Relaxed surfaces of AlNiNa2O4 (Imma)

Miller indices refer to the conventional cell with roughly a = 5.9 Å, b = 5.9 Å, c = 8.6 Å. A slab's termination, or an adsorbate's site, needn't be the most stable one. Unless it was free, the lattice is the bulk crystal's, which may come from another functional.

A (110) slab (8 Al, 16 Na, 8 Ni and 32 O atoms), relaxed in r2SCAN:
64
Lattice="6.0208 0 0 -0.3091 6.0128 0 0 0 29.7137" pbc="T T F"
Na 4.341 1.566 7.323
Na 4.186 4.621 7.272
O 0.222 0.008 7.431
O 2.608 0.039 7.408
Ni 1.354 1.522 7.612
O -0.007 3.089 7.635
O 2.525 3.148 7.67
Al 1.165 4.596 7.734
Na 5.862 0.152 9.644
O 1.405 1.817 9.576
Al 2.752 3.122 9.636
Ni 5.73 3.106 9.641
O 1.157 4.387 9.557
Na 2.889 0.135 9.657
O 4.274 1.868 9.749
O 4.062 4.477 9.76
O 5.515 3.087 11.57
O 2.927 3.166 11.585
Al 4.247 1.689 11.737
Na 1.08 4.697 11.741
Ni 4.103 4.693 11.717
Na 1.239 1.703 11.759
O 5.586 0.223 11.869
O 2.966 0.296 11.897
O 4.129 4.907 13.649
O 4.232 1.511 13.677
Ni 2.76 0.243 13.814
Al 5.765 0.246 13.817
Na 2.605 3.255 13.813
Na 5.608 3.254 13.818
O 1.072 1.603 13.985
O 0.971 4.994 13.956
O 2.552 0.198 15.728
O 5.944 0.271 15.757
Ni 1.107 1.814 15.899
Na 4.123 1.813 15.9
Al 0.955 4.815 15.896
Na 3.968 4.812 15.895
O 2.297 3.349 16.036
O 5.694 3.42 16.064
O 1.149 2.022 17.816
O 0.942 4.635 17.844
Na 2.642 0.37 17.954
Na 5.641 0.364 17.972
Al 2.475 3.373 17.976
Ni 5.482 3.383 17.996
O 4.017 2.13 18.128
O 3.805 4.711 18.143
O 5.268 3.331 19.953
O 2.652 3.409 19.964
O 2.748 0.541 20.137
Na 0.993 1.937 20.056
Al 3.983 1.954 20.077
Na 0.857 4.907 20.069
Ni 3.814 4.927 20.072
O 5.328 0.425 20.156
Al 5.535 0.444 21.979
O 4.019 1.728 22.043
Ni 2.456 0.475 22.101
O 3.782 5.209 22.077
O 0.911 1.651 22.305
O 0.693 5.28 22.282
Na 2.347 3.46 22.39
Na 5.406 3.462 22.441
